Relaxed point defects in SiMgLi4Te4I2 (C222)

Each is one defect in a periodic cell, named by the atoms that it adds and removes. Nearby atoms may have rearranged, and its site needn't be the most stable one. Unless it was free, the lattice is the bulk crystal's, which may come from another functional.

Te in place of one Mg atom (I8Li16Mg3Si4Te17, charge +2), loosely relaxed in r2SCAN+rVV10:
48
Lattice="3.0878 9.6098 6.1827 3.0878 -9.6098 6.1827 12.3512 0 0" pbc="T T T"
Te 4.858 -1.6 1.286
Te 1.295 1.615 1.287
Te 10.908 -1.558 1.429
Te 7.619 1.562 1.419
Li 12.354 -3.199 3
Li 6.197 3.205 3.015
Te 3.088 0.011 3.087
Mg 9.259 0 3.089
Li 6.171 -3.199 3.164
Li 12.331 3.204 3.163
I 4.615 -4.868 4.57
I 10.844 -4.785 4.555
I 7.701 4.814 4.571
I 13.9 4.841 4.571
Te 7.614 -1.565 4.749
Te 10.904 1.561 4.756
Te 13.667 -1.603 4.885
Te 4.882 1.61 4.885
Li 12.349 -6.362 6.189
Li 6.259 -6.344 6.157
Li 3.161 -3.291 6.208
Li 9.273 -3.241 6.155
Li 9.263 3.242 6.174
Li 15.354 3.262 6.195
Li 6.093 6.325 6.151
Li 12.342 6.372 6.206
Si 6.254 -0.096 6.254
Si 12.276 0.093 6.254
Te 4.725 -1.552 7.605
Te 10.921 -1.547 7.583
Te 7.626 1.527 7.584
Te 13.785 1.554 7.621
I 7.712 -4.771 7.789
I 13.906 -4.796 7.799
I 4.646 4.737 7.786
I 10.774 4.821 7.802
Li 6.175 -3.131 9.27
Li 12.348 -3.139 9.276
Mg 9.273 -0.007 9.271
Mg 15.431 -0.007 9.272
Li 6.177 3.081 9.27
Li 12.357 3.193 9.268
Te 7.62 -1.546 10.934
Te 10.918 1.561 10.915
Te 13.781 -1.545 10.961
Te 17.073 1.536 10.959
Si 18.446 -0.089 12.289
Si 12.424 0.097 12.286

Te in place of one Mg atom (I8Li16Mg3Si4Te17, charge +1, atomic moments summing to 0.6 μB), loosely relaxed in r2SCAN+rVV10:
48
Lattice="3.0878 9.6098 6.1827 3.0878 -9.6098 6.1827 12.3512 0 0" pbc="T T T"
Te 4.936 -1.46 1.23
Te 1.232 1.469 1.253
Te 10.845 -1.601 1.392
Te 7.701 1.584 1.383
Li 12.401 -3.102 3.022
Li 6.198 3.112 3.046
Li 6.12 -3.105 3.139
Mg 9.265 -0.014 3.084
Li 12.337 3.099 3.109
Te 3.119 -0.004 3.151
I 4.616 -4.844 4.582
I 10.878 -4.731 4.561
I 13.895 4.743 4.564
I 7.661 4.838 4.569
Te 7.68 -1.606 4.774
Te 10.819 1.594 4.783
Te 4.961 1.492 4.938
Te 13.582 -1.469 4.95
Li 12.314 6.346 6.138
Li 6.173 -6.442 6.196
Li 12.41 -6.341 6.153
Li 9.298 -3.264 6.218
Li 3.102 -3.209 6.152
Li 15.426 3.184 6.16
Li 9.201 3.274 6.204
Li 6.148 6.418 6.215
Si 6.351 -0.125 6.31
Si 12.167 0.122 6.318
Te 4.785 -1.605 7.602
Te 13.73 1.61 7.615
Te 10.841 -1.52 7.686
Te 7.682 1.512 7.676
I 7.714 -4.868 7.78
I 13.935 -4.78 7.801
I 4.643 4.764 7.778
I 10.74 4.871 7.799
Mg 15.434 -0.001 9.133
Li 6.178 -3.229 9.268
Li 12.343 -3.144 9.272
Li 6.175 3.106 9.273
Li 12.361 3.282 9.267
Mg 9.267 0.004 9.414
Te 7.56 -1.6 10.934
Te 13.852 -1.525 10.852
Te 17.016 1.516 10.86
Te 10.977 1.621 10.913
Si 18.358 -0.109 12.235
Si 12.522 0.118 12.215

Te in place of one Si atom (I8Li16Mg4Si3Te17, charge +2), relaxed in r2SCAN+rVV10:
48
Lattice="3.0878 9.6098 6.1827 3.0878 -9.6098 6.1827 12.3512 0 0" pbc="T T T"
Te 12.351 -0.002 0.003
Te 4.75 -1.498 1.436
Te 7.623 1.513 1.424
Te 10.772 -1.741 1.545
Te 1.587 1.733 1.54
Li 6.161 -3.148 3.098
Li 6.227 3.137 3.115
Li 12.256 3.198 3.144
Li 12.447 -3.206 3.18
Mg 3.213 0.033 3.184
Mg 9.149 -0.027 3.175
I 10.773 -4.822 4.519
I 13.912 4.775 4.549
I 4.616 -4.763 4.592
I 7.753 4.819 4.564
Te 13.822 -1.49 4.729
Te 10.876 1.509 4.716
Te 7.559 -1.573 4.843
Te 4.81 1.588 4.839
Li 6.278 -6.283 6.079
Si 12.345 0.012 6.12
Li 12.251 6.285 6.07
Si 9.267 -9.599 6.183
Li 9.264 -3.278 6.184
Li 3.095 -3.18 6.191
Si 6.184 0.011 6.249
Li 3.087 3.239 6.183
Li 9.264 3.198 6.18
Li 12.251 -6.277 6.277
Li 6.295 6.272 6.308
Te 10.969 -1.574 7.524
Te 13.72 1.586 7.529
Te 7.658 1.507 7.646
Te 4.712 -1.485 7.65
I 7.75 -4.832 7.838
I 13.914 -4.768 7.773
I 4.622 4.761 7.821
I 10.775 4.822 7.793
Li 6.101 -3.202 9.19
Mg 9.377 -0.03 9.196
Mg 15.316 0.035 9.187
Li 12.3 3.143 9.242
Li 6.286 3.192 9.227
Li 12.374 -3.147 9.266
Te 7.764 -1.741 10.839
Te 16.945 1.739 10.822
Te 13.783 -1.501 10.934
Te 10.913 1.513 10.936

Li in place of one I atom (I7Li17Mg4Si4Te16, charge +2), relaxed in r2SCAN+rVV10:
48
Lattice="3.0878 9.6098 6.1827 3.0878 -9.6098 6.1827 12.3512 0 0" pbc="T T T"
Te 4.841 -1.658 1.308
Te 10.922 -1.668 1.368
Te 1.538 1.4 1.406
Te 7.67 1.386 1.421
Li 12.144 2.738 2.898
Li 6.245 3.058 3.031
Li 12.335 -3.283 3.076
Mg 3.135 -0.219 3.067
Li 6.09 -3.294 3.153
Mg 9.236 -0.155 3.194
I 10.911 -4.993 4.603
I 4.547 -4.921 4.586
Te 4.776 1.419 4.65
I 7.77 4.665 4.56
Te 13.724 -1.636 4.75
Te 10.816 1.447 4.798
Te 7.547 -1.721 4.864
Si 12.29 -0.1 6.146
Li 6.227 6.271 6.106
Li 6.169 -6.363 6.216
Li 9.34 -3.476 6.193
Li 15.394 -3.3 6.153
Si 6.115 -0.071 6.168
Si 3.135 9.556 6.205
Li 12.453 -6.47 6.303
Li 3.313 2.959 6.27
Li 9.217 3.142 6.282
Li 11.346 7.231 7.004
Te 13.649 1.608 7.45
Te 10.881 -1.626 7.614
Te 4.592 -1.547 7.607
Te 7.567 1.378 7.635
I 4.653 4.734 7.742
I 10.824 4.754 7.823
I 7.633 -4.837 7.95
I 14.017 -4.844 7.902
Li 7.168 -2.177 8.143
Mg 15.316 0.196 9.113
Li 12.319 -3.252 9.26
Li 6.142 3.031 9.253
Li 12.345 3.105 9.309
Mg 9.315 -0.055 9.361
Li 16.937 -1.815 10.78
Te 13.787 -1.501 10.751
Te 7.521 -1.699 10.932
Te 17.096 1.437 10.978
Te 10.905 1.541 10.982
Si 12.375 -0.018 12.301

Li in place of one I atom (I7Li17Mg4Si4Te16, charge +1, atomic moments summing to 0.5 μB), relaxed in r2SCAN+rVV10:
48
Lattice="3.0878 9.6098 6.1827 3.0878 -9.6098 6.1827 12.3512 0 0" pbc="T T T"
Si 0.107 0.005 0.113
Te 4.833 -1.658 1.332
Te 10.818 -1.74 1.39
Te 7.638 1.403 1.429
Te 1.66 1.549 1.542
Li 12.229 2.841 2.983
Li 12.298 -3.252 3.057
Mg 3.159 -0.181 3.073
Mg 9.183 -0.245 3.108
Li 6.219 3.037 3.063
Li 6.049 -3.257 3.211
I 7.784 4.663 4.534
I 10.883 -4.974 4.582
I 4.501 -4.888 4.66
Te 13.753 -1.642 4.723
Te 4.784 1.403 4.701
Te 10.801 1.386 4.696
Te 7.532 -1.71 4.899
Si 12.292 -0.1 6.083
Li 6.253 6.302 6.061
Li 6.2 -6.385 6.175
Li 9.366 -3.41 6.174
Li 15.36 -3.267 6.223
Si 6.132 -0.067 6.23
Li 9.194 3.03 6.172
Li 12.414 -6.508 6.251
Li 3.353 2.986 6.302
Li 11.507 6.834 6.807
Te 13.629 1.63 7.386
Te 10.904 -1.594 7.583
Te 4.571 -1.516 7.666
Te 7.572 1.422 7.658
I 4.687 4.799 7.735
I 7.719 -4.884 7.854
I 13.96 -4.873 7.892
I 10.608 4.592 7.913
Li 7.055 -2.354 8.303
Mg 15.268 0.263 9.13
Li 12.318 -3.215 9.245
Mg 9.307 -0.064 9.33
Li 6.116 3.069 9.276
Li 12.35 3.078 9.293
Te 13.782 -1.491 10.773
Li 17.073 -1.543 10.77
Te 7.625 -1.673 10.893
Te 17.062 1.458 10.926
Te 10.922 1.513 10.958
Si 12.368 -0.028 12.322

Li in place of one Te atom (I8Li17Mg4Si4Te15, charge +1), relaxed in r2SCAN+rVV10:
48
Lattice="3.0878 9.6098 6.1827 3.0878 -9.6098 6.1827 12.3512 0 0" pbc="T T T"
Si 6.128 0.047 0.126
Si 12.293 0.169 0.184
Li 2.539 0.221 0.383
Te 10.765 -1.592 1.33
Te 7.582 1.585 1.455
Te 4.512 -1.364 1.552
Li 12.517 2.954 2.911
Li 6.051 -3.106 2.976
Mg 9.262 -0.05 3.029
Li 12.114 -3.142 3.067
Li 6.203 3.257 3.076
Mg 3.998 -0.751 4.333
I 13.822 4.762 4.483
I 10.514 -4.824 4.596
Te 13.706 -1.534 4.649
Te 10.971 1.503 4.644
I 4.589 -4.692 4.657
I 7.686 4.874 4.67
Te 7.484 -1.421 4.762
Te 4.848 1.76 4.912
Li 7.16 -5.388 5.366
Li 12.254 -6.418 6.046
Si 12.357 0.009 6.148
Li 9.324 3.196 6.075
Li 12.231 6.34 6.141
Li 15.168 -3.278 6.238
Li 9.223 -3.011 6.213
Li 6.018 6.414 6.214
Si 6.281 0.226 6.304
Li 15.369 3.338 6.261
Te 4.667 -1.384 7.462
Te 10.966 -1.527 7.592
Te 13.748 1.545 7.574
Te 7.785 1.62 7.725
I 13.83 -4.988 7.836
I 7.739 -4.635 7.849
I 4.571 4.844 7.926
I 10.711 4.76 7.868
Li 6.021 -3.061 9.217
Li 12.331 -3.186 9.289
Mg 9.236 -0.153 9.317
Mg 15.342 0.028 9.32
Li 12.206 2.945 9.272
Li 6.158 3.143 9.34
Te 7.459 -1.544 10.94
Te 17.013 1.533 10.896
Te 13.633 -1.494 11.008
Te 10.68 1.497 11.137

Li in place of one Te atom (I8Li17Mg4Si4Te15, charge +3), loosely relaxed in r2SCAN+rVV10:
48
Lattice="3.0878 9.6098 6.1827 3.0878 -9.6098 6.1827 12.3512 0 0" pbc="T T T"
Si 6.143 0.008 0.068
Li 2.698 0.25 0.451
Te 7.534 1.598 1.4
Te 10.814 -1.591 1.481
Te 4.561 -1.428 1.494
Li 6.017 -3.182 3.015
Mg 9.11 0.068 3.085
Li 6.21 3.247 3.104
Li 12.292 -3.268 3.207
Li 12.393 3.298 3.222
Mg 4.103 -0.728 4.227
I 10.491 -4.811 4.54
Te 13.793 -1.457 4.586
Te 10.958 1.497 4.609
I 7.705 4.894 4.642
I 13.92 4.947 4.621
I 4.608 -4.707 4.774
Te 7.382 -1.392 4.761
Te 4.808 1.79 4.913
Li 7.127 -5.458 5.51
Li 9.33 3.209 6.032
Li 12.151 -6.301 6.129
Li 9.205 -2.97 6.124
Si 12.38 0.016 6.095
Li 12.168 6.301 6.211
Li 15.207 -3.172 6.258
Si 6.224 0.27 6.324
Li 15.371 3.328 6.281
Li 6.107 6.187 6.382
Te 11.011 -1.567 7.509
Te 4.674 -1.349 7.546
Te 13.677 1.615 7.538
Te 7.794 1.638 7.694
I 13.849 -4.933 7.784
I 7.859 -4.558 7.888
I 10.661 4.761 7.851
I 4.595 4.686 8.035
Li 6.039 -3.095 9.118
Mg 9.347 -0.088 9.148
Mg 15.216 0.042 9.198
Li 12.355 -3.18 9.266
Li 12.144 2.987 9.25
Li 6.349 3.144 9.392
Te 17.014 1.54 10.917
Te 7.555 -1.549 11.022
Te 13.703 -1.51 10.988
Te 10.678 1.461 11.102
Si 17.914 -0.46 11.945

Li in place of one Te atom (I8Li17Mg4Si4Te15, charge -1), relaxed in r2SCAN+rVV10:
48
Lattice="3.0878 9.6098 6.1827 3.0878 -9.6098 6.1827 12.3512 0 0" pbc="T T T"
Si 6.082 -0.023 0.055
Si 0.164 -0.13 0.178
Te 10.843 -1.692 1.45
Te 7.571 1.503 1.438
Te 4.545 -1.387 1.51
Mg 2.601 0.647 2.581
Li 12.364 -3.144 3.13
Mg 9.267 -0.073 3.052
Li 5.977 -3.07 3.167
Li 6.171 3.095 3.191
Li 12.944 2.991 3.289
I 10.868 -4.898 4.591
Te 13.871 -1.375 4.577
Te 11.018 1.539 4.624
I 7.883 4.733 4.563
Te 7.565 -1.531 4.749
Te 4.619 1.483 4.686
I 13.937 4.94 4.766
I 4.774 -5.105 4.906
Li 3.077 -3.142 6.066
Li 9.352 -3.123 6.064
Si 12.416 0.01 6.087
Li 6.298 6.378 6.146
Li 12.384 -6.57 6.151
Si 6.116 0.051 6.155
Li 9.357 3.088 6.176
Li 3.219 3.222 6.239
Li 12.18 6.391 6.28
Li 3.506 -7.115 6.519
Li 6.462 -6.554 6.824
Te 11.026 -1.54 7.537
Te 4.683 -1.531 7.587
Te 7.685 1.483 7.609
Te 13.741 1.586 7.586
I 14.165 -5.075 7.813
I 7.96 -4.605 7.878
I 4.806 4.82 7.898
I 10.649 4.792 7.913
Li 12.463 -3.209 9.197
Li 6.132 -3.128 9.24
Mg 15.367 0.012 9.248
Mg 9.257 -0.113 9.303
Li 6.236 3.009 9.333
Li 12.26 3.097 9.34
Te 7.637 -1.707 10.911
Te 17.101 1.38 10.933
Te 13.71 -1.523 10.972
Te 10.793 1.534 11.045

Li in place of one Te atom (I8Li17Mg4Si4Te15, charge +2, atomic moments summing to 0.4 μB), relaxed in r2SCAN+rVV10:
48
Lattice="3.0878 9.6098 6.1827 3.0878 -9.6098 6.1827 12.3512 0 0" pbc="T T T"
Si 6.121 0.049 0.125
Li 2.557 0.151 0.355
Te 10.767 -1.624 1.372
Te 7.568 1.599 1.441
Te 4.519 -1.378 1.545
Li 6.054 -3.112 2.982
Mg 9.218 0.006 3.042
Li 12.17 -3.191 3.124
Li 12.442 3.173 3.139
Li 6.218 3.266 3.098
Mg 4.024 -0.751 4.324
I 10.515 -4.841 4.583
Te 13.725 -1.508 4.633
Te 10.962 1.497 4.647
I 13.881 4.872 4.583
I 4.591 -4.667 4.686
I 7.704 4.885 4.673
Te 7.479 -1.41 4.76
Te 4.85 1.769 4.906
Li 7.141 -5.386 5.415
Li 12.239 -6.392 6.084
Si 12.369 0.014 6.14
Li 9.327 3.2 6.07
Li 15.167 -3.246 6.247
Li 9.243 -2.998 6.183
Li 12.164 6.311 6.163
Si 6.278 0.242 6.299
Li 15.392 3.318 6.274
Li 6.07 6.331 6.287
Te 4.658 -1.355 7.47
Te 10.996 -1.542 7.575
Te 13.719 1.581 7.57
Te 7.787 1.63 7.716
I 13.83 -4.963 7.835
I 7.799 -4.602 7.862
I 10.693 4.757 7.876
I 4.578 4.801 7.962
Li 5.979 -3.106 9.102
Mg 9.295 -0.113 9.247
Li 12.35 -3.171 9.303
Mg 15.288 0.032 9.267
Li 12.166 2.946 9.283
Li 6.243 3.175 9.341
Te 7.509 -1.627 10.882
Te 17.024 1.538 10.869
Te 13.655 -1.474 11.018
Te 10.649 1.492 11.156
Si 18.27 -0.151 12.222

Mg in place of one I atom (I7Li16Mg5Si4Te16, charge +3), relaxed in r2SCAN+rVV10:
48
Lattice="3.0878 9.6098 6.1827 3.0878 -9.6098 6.1827 12.3512 0 0" pbc="T T T"
Te 10.786 -1.789 1.153
Te 4.813 -1.671 1.205
Te 1.495 1.286 1.447
Te 7.558 1.443 1.475
Li 12.355 -3.276 2.944
Li 6.179 3.186 3.042
Mg 3.126 -0.333 3.095
Mg 9.122 -0.28 3.051
Li 5.89 -3.31 3.261
Li 12.569 2.655 3.364
I 7.977 4.668 4.378
I 10.895 -4.987 4.495
Te 4.718 1.469 4.57
Te 10.749 1.242 4.656
I 4.343 -4.87 4.777
Te 13.743 -1.783 4.81
Te 7.451 -1.709 4.852
Li 6.272 6.203 5.908
Si 9.17 -9.484 6.115
Li 12.205 -6.689 6.079
Li 9.303 -3.521 6.143
Si 12.237 -0.2 6.087
Si 6.139 0.085 6.103
Li 9.339 3.09 6.138
Li 3.257 3.008 6.202
Si 15.432 9.522 6.193
Li 6.033 -6.35 6.296
Li 15.372 -3.305 6.5
Li 10.766 7.094 6.894
Te 13.518 1.659 7.297
Te 10.904 -1.734 7.621
Te 4.574 -1.319 7.569
Te 7.645 1.459 7.566
I 4.708 4.735 7.634
Li 7.195 -2.106 7.895
I 7.542 -4.772 7.961
I 10.622 4.693 7.957
Mg 15.267 0.437 9.033
Li 12.627 -3.231 9.223
Li 6.205 3.091 9.203
I 15.417 -4.283 9.299
Mg 9.313 -0.074 9.284
Li 12.283 3.059 9.283
Mg 16.811 -2.012 10.553
Te 13.723 -1.229 10.707
Te 7.412 -1.727 10.846
Te 17.145 1.488 10.945
Te 10.748 1.617 10.968

Mg in place of one I atom (I7Li16Mg5Si4Te16, charge +2, atomic moments summing to 0.5 μB), relaxed in r2SCAN+rVV10:
48
Lattice="3.0878 9.6098 6.1827 3.0878 -9.6098 6.1827 12.3512 0 0" pbc="T T T"
Si 12.41 -0.089 0.13
Te 4.844 -1.682 1.245
Te 7.556 1.465 1.473
Te 1.625 1.372 1.585
Li 12.322 -3.259 2.938
Mg 9.115 -0.332 2.966
Li 6.178 3.196 3.042
Mg 3.158 -0.325 3.129
Li 5.885 -3.294 3.319
Li 12.597 2.726 3.408
I 7.974 4.693 4.374
I 10.851 -4.957 4.481
Te 10.731 1.222 4.576
Te 4.745 1.47 4.585
I 4.304 -4.892 4.803
Te 13.741 -1.785 4.819
Te 7.477 -1.691 4.861
Li 12.144 -6.815 5.899
Li 6.283 6.242 5.916
Si 12.215 -0.181 6.048
Si 9.165 -9.485 6.139
Li 9.332 -3.44 6.14
Si 6.167 0.094 6.122
Li 9.313 3.033 6.076
Li 3.308 3.002 6.24
Li 6.042 -6.365 6.3
Li 15.36 -3.311 6.537
Li 10.916 6.934 6.819
Te 13.48 1.695 7.235
Te 13.768 7.698 7.364
Te 4.585 -1.317 7.546
Te 10.911 -1.686 7.627
Te 7.653 1.48 7.583
I 4.728 4.771 7.653
I 7.613 -4.787 7.867
Li 7.155 -2.158 7.989
I 10.471 4.598 7.998
Mg 15.199 0.437 8.962
Li 12.64 -3.219 9.201
Li 6.145 3.056 9.23
I 15.417 -4.21 9.313
Mg 9.278 -0.074 9.323
Li 12.263 3.063 9.264
Mg 16.858 -1.751 10.587
Te 13.692 -1.22 10.717
Te 7.482 -1.747 10.833
Te 17.096 1.357 10.844
Te 10.758 1.614 10.973

Mg in place of one Te atom (I8Li16Mg5Si4Te15, charge +2), relaxed in r2SCAN+rVV10:
48
Lattice="3.0878 9.6098 6.1827 3.0878 -9.6098 6.1827 12.3512 0 0" pbc="T T T"
Si 6.159 0.039 0.119
Si 12.259 0.029 0.098
Mg 2.473 0.154 0.392
Te 10.785 -1.635 1.351
Te 7.578 1.589 1.442
Te 4.509 -1.349 1.573
Li 6.01 -3.167 3.049
Mg 9.256 -0.036 3.026
Li 12.448 3.076 2.994
Li 12.165 -3.183 3.119
Li 6.228 3.237 3.119
Mg 4.098 -0.759 4.448
I 10.537 -4.895 4.543
Te 13.751 -1.396 4.522
I 13.859 4.778 4.509
Te 10.939 1.532 4.631
I 7.745 4.847 4.671
I 4.577 -4.695 4.762
Te 7.431 -1.374 4.753
Te 4.842 1.806 4.958
Li 7.027 -5.479 5.599
Li 12.266 -6.415 6.061
Li 9.252 -3.008 6.064
Si 12.381 0.055 6.096
Li 9.335 3.194 6.11
Li 12.23 6.367 6.08
Li 15.058 -3.195 6.185
Li 6.051 6.287 6.207
Si 6.283 0.279 6.34
Li 15.371 3.365 6.325
Te 11.009 -1.557 7.479
Te 4.659 -1.35 7.476
Te 13.702 1.585 7.597
I 13.822 -4.941 7.806
Te 7.812 1.625 7.771
I 10.687 4.863 7.817
I 7.897 -4.551 7.884
I 4.629 4.821 7.99
Li 5.971 -3.149 9.102
Mg 9.26 -0.245 9.209
Li 12.099 3.031 9.202
Li 12.305 -3.185 9.255
Mg 15.328 0.073 9.307
Li 6.226 3.146 9.406
Te 7.47 -1.672 10.871
Te 17.057 1.512 10.929
Te 13.621 -1.477 10.968
Te 10.612 1.451 11.155

Mg in place of one Te atom (I8Li16Mg5Si4Te15, charge +3, atomic moments summing to 0.4 μB), relaxed in r2SCAN+rVV10:
48
Lattice="3.0878 9.6098 6.1827 3.0878 -9.6098 6.1827 12.3512 0 0" pbc="T T T"
Si 6.147 0.044 0.132
Mg 2.48 0.032 0.336
Te 10.793 -1.622 1.378
Te 7.556 1.623 1.427
Te 4.518 -1.367 1.587
Mg 9.202 0.033 3.036
Li 6.013 -3.172 3.104
Li 12.417 3.204 3.147
Li 6.243 3.27 3.136
Li 12.18 -3.222 3.168
I 10.519 -4.903 4.548
Te 13.744 -1.382 4.508
Mg 4.082 -0.743 4.459
Te 10.933 1.528 4.638
I 13.908 4.862 4.583
I 7.762 4.884 4.668
I 4.577 -4.692 4.811
Te 7.44 -1.368 4.758
Te 4.85 1.819 4.939
Li 7.053 -5.461 5.599
Li 12.259 -6.386 6.08
Li 9.274 -2.988 6.067
Si 12.38 0.055 6.095
Li 9.343 3.211 6.098
Li 12.177 6.297 6.122
Li 15.05 -3.183 6.191
Si 6.286 0.296 6.322
Li 15.393 3.338 6.324
Li 6.11 6.222 6.29
Te 11.057 -1.581 7.487
Te 4.644 -1.312 7.47
Te 13.681 1.612 7.582
I 13.835 -4.943 7.811
Te 7.815 1.638 7.752
I 7.929 -4.521 7.892
I 10.662 4.849 7.86
I 4.607 4.8 8.009
Li 5.892 -3.215 8.962
Mg 9.315 -0.207 9.135
Li 12.084 3.013 9.22
Li 12.373 -3.171 9.283
Mg 15.277 0.082 9.263
Li 6.291 3.194 9.376
Te 7.494 -1.734 10.815
Te 17.087 1.529 10.893
Te 13.664 -1.454 11.014
Te 10.575 1.433 11.174
Si 18.271 -0.212 12.186

Si in place of one I atom (I7Li16Mg4Si5Te16, charge +1), loosely relaxed in r2SCAN+rVV10:
48
Lattice="3.0878 9.6098 6.1827 3.0878 -9.6098 6.1827 12.3512 0 0" pbc="T T T"
Te 1.357 1.457 1.229
Te 10.814 -1.57 1.344
Te 7.618 1.634 1.395
Te 4.679 -1.232 1.544
Li 6.1 -3.058 3.002
Mg 9.174 -0.011 3.039
Li 6.243 3.249 3.048
Li 12.191 -3.151 3.069
Mg 2.755 0.256 3.326
Li 12.614 2.84 3.252
I 10.801 -4.879 4.619
I 4.689 -4.769 4.582
Te 13.672 -1.657 4.743
Te 10.853 1.449 4.743
I 7.663 4.897 4.656
Te 7.539 -1.52 4.773
Te 4.861 1.623 4.813
Si 14.638 2.421 5.109
Li 3.868 4.318 5.672
Li 6.11 -6.489 6.087
Li 9.215 3.145 6.149
Si 9.194 -9.467 6.187
Li 9.082 -3.368 6.165
Li 15.365 -3.321 6.154
Si 12.186 -0.191 6.156
Li 12.025 6.651 6.225
Li 12.514 -6.283 6.327
Si 6.196 -0.003 6.264
Li 6.31 6.619 6.328
Te 13.75 1.537 7.348
Te 4.563 -1.462 7.503
Te 10.782 -1.706 7.62
Te 7.642 1.48 7.686
I 10.742 4.83 7.709
I 7.474 -4.932 7.92
I 4.847 5.031 8.008
I 14.169 -4.827 8.121
Li 6.24 -2.853 8.961
Li 12.379 3.204 9.146
Mg 15.398 0.113 9.231
Li 12.337 -3.17 9.267
Mg 9.252 -0.119 9.344
Li 6.259 3.131 9.327
Te 13.641 -1.367 10.839
Te 10.903 1.598 10.821
Te 17.046 1.573 10.906
Te 7.505 -1.692 10.958
Si 18.411 -0.052 12.272

Si in place of one I atom (I7Li16Mg4Si5Te16, charge +3), relaxed in r2SCAN+rVV10:
48
Lattice="3.0878 9.6098 6.1827 3.0878 -9.6098 6.1827 12.3512 0 0" pbc="T T T"
Te 4.919 -1.555 1.301
Te 7.545 1.764 1.251
Te 10.941 -1.372 1.457
Te 1.632 1.463 1.463
Li 11.88 2.515 2.586
Mg 8.998 0.073 2.821
Li 12.253 -3.133 3.039
Li 6.132 3.256 3.026
Li 6.346 -2.887 3.141
Mg 3.204 -0.176 3.079
I 4.863 -4.69 4.427
I 10.743 -4.781 4.506
I 7.716 4.847 4.499
Te 4.826 1.505 4.616
Te 13.797 -1.689 4.741
Te 7.823 -1.41 4.831
Te 10.931 1.466 4.954
Si 12.724 3.278 5.738
Li 3.22 -3.317 6.121
Si 6.228 0.07 6.132
Si 3.203 -9.538 6.199
Li 6.145 -6.34 6.17
Li 12.436 -6.118 6.209
Li 9.187 -3.367 6.232
Si 12.336 -0.32 6.205
Li 8.99 3.213 6.152
Li 6.212 6.425 6.153
Li 12.225 6.857 6.198
Li 3.621 2.771 6.577
Te 4.622 -1.359 7.472
Te 13.633 1.5 7.514
I 10.98 4.716 7.455
Te 10.895 -1.719 7.655
Te 7.581 1.532 7.66
I 4.627 4.88 7.795
I 7.512 -4.757 7.89
I 14.146 -4.736 7.975
Li 6.111 -2.875 9.095
Li 12.458 -3.155 9.331
Mg 9.213 -0.097 9.265
Li 6.285 3.305 9.262
Li 12.298 3.111 9.382
Mg 15.806 0.138 9.486
Te 13.799 -1.274 10.741
Te 10.771 1.555 10.884
Te 7.528 -1.593 10.96
Te 17.289 1.777 11.086
Si 12.33 0.145 12.259

Si in place of one I atom (I7Li16Mg4Si5Te16, charge -1), relaxed in r2SCAN+rVV10:
48
Lattice="3.0878 9.6098 6.1827 3.0878 -9.6098 6.1827 12.3512 0 0" pbc="T T T"
Si 6.132 0.033 0.023
Si 12.344 -0.046 0.104
Te 10.782 -1.722 1.427
Te 4.732 -1.523 1.45
Te 7.581 1.505 1.479
Te 1.633 1.912 1.572
Li 6.142 3.269 2.953
Li 12.319 -3.126 3.126
Mg 9.261 -0.11 3.12
Mg 3.126 0.137 3.055
Li 6.17 -3.145 3.153
Li 12.469 3.401 3.209
Si 2.933 3.535 3.273
I 10.866 -4.907 4.616
I 4.543 -4.774 4.59
Te 4.574 1.877 4.609
I 7.716 4.796 4.585
Te 13.817 -1.45 4.709
Te 10.957 1.598 4.667
Te 7.656 -1.623 4.79
Li 9.533 -3.03 6.015
Si 12.403 0.11 6.125
Li 15.371 3.51 6.082
Li 12.397 -6.52 6.235
Li 6.3 -6.186 6.17
Li 15.373 -3.164 6.216
Si 6.034 -0.093 6.228
Li 9.146 3.03 6.167
Li 6.154 6.412 6.191
Li 11.794 6.661 6.572
Te 13.857 1.65 7.51
Te 11.001 -1.407 7.584
Te 7.596 1.436 7.672
I 7.767 -4.471 7.781
Te 4.667 -1.748 7.785
I 10.669 4.616 7.84
I 4.632 4.807 7.835
I 13.86 -4.792 7.851
Mg 15.464 0.016 9.218
Li 12.292 -3.102 9.272
Mg 9.171 -0.073 9.339
Li 6.158 3.028 9.312
Li 12.375 3.056 9.304
Li 5.901 -3.317 9.596
Te 7.548 -1.68 10.937
Te 13.705 -1.459 10.895
Te 17.028 1.473 10.948
Te 10.856 1.54 10.975

Si in place of one I atom (I7Li16Mg4Si5Te16, charge -3), loosely relaxed in r2SCAN+rVV10:
48
Lattice="3.0878 9.6098 6.1827 3.0878 -9.6098 6.1827 12.3512 0 0" pbc="T T T"
Si 0.133 0.029 0.102
Si 6.051 0.049 0.07
Te 10.816 -1.775 1.164
Te 7.689 1.466 1.367
Te 4.527 -1.253 1.608
Te 1.575 2.726 2.264
Li 12.403 -3.008 2.948
Mg 9.246 -0.317 2.939
Li 6.082 -3.043 3.076
Li 6.403 3.147 3.069
Mg 3.034 0.595 3.277
Li 11.671 3.539 3.382
Si 13.82 4.764 4.015
I 10.849 -4.809 4.33
I 4.588 -4.803 4.574
Te 7.53 -1.527 4.742
Te 13.919 -1.435 4.684
Te 10.812 1.345 4.68
I 7.842 4.833 4.698
Te 4.933 1.788 4.809
Li 12.251 -6.687 5.782
Li 3.121 3.61 5.796
Li 12.319 6.047 5.816
Li 9.426 -3.019 5.898
Si 12.412 0.02 6.123
Li 9.345 3.093 6.198
Li 6.264 6.538 6.241
Li 15.324 -3.352 6.319
Li 6.255 -6.104 6.409
Si 6 -0.028 6.397
I 13.409 -4.951 7.52
Te 13.965 1.451 7.513
I 8.241 -4.686 7.647
Te 10.964 -1.471 7.553
Te 7.722 1.573 7.63
I 10.783 4.777 7.798
I 4.713 4.86 7.762
Te 4.45 -2.757 8.502
Li 12.303 -3.135 9.213
Li 6.172 3.049 9.246
Li 12.378 2.989 9.175
Mg 15.49 -0.412 9.281
Mg 9.257 0.032 9.279
Li 6.732 -3.629 9.604
Te 17.083 1.313 10.714
Te 7.757 -1.576 10.89
Te 13.568 -1.555 11.034
Te 10.827 1.636 11.023
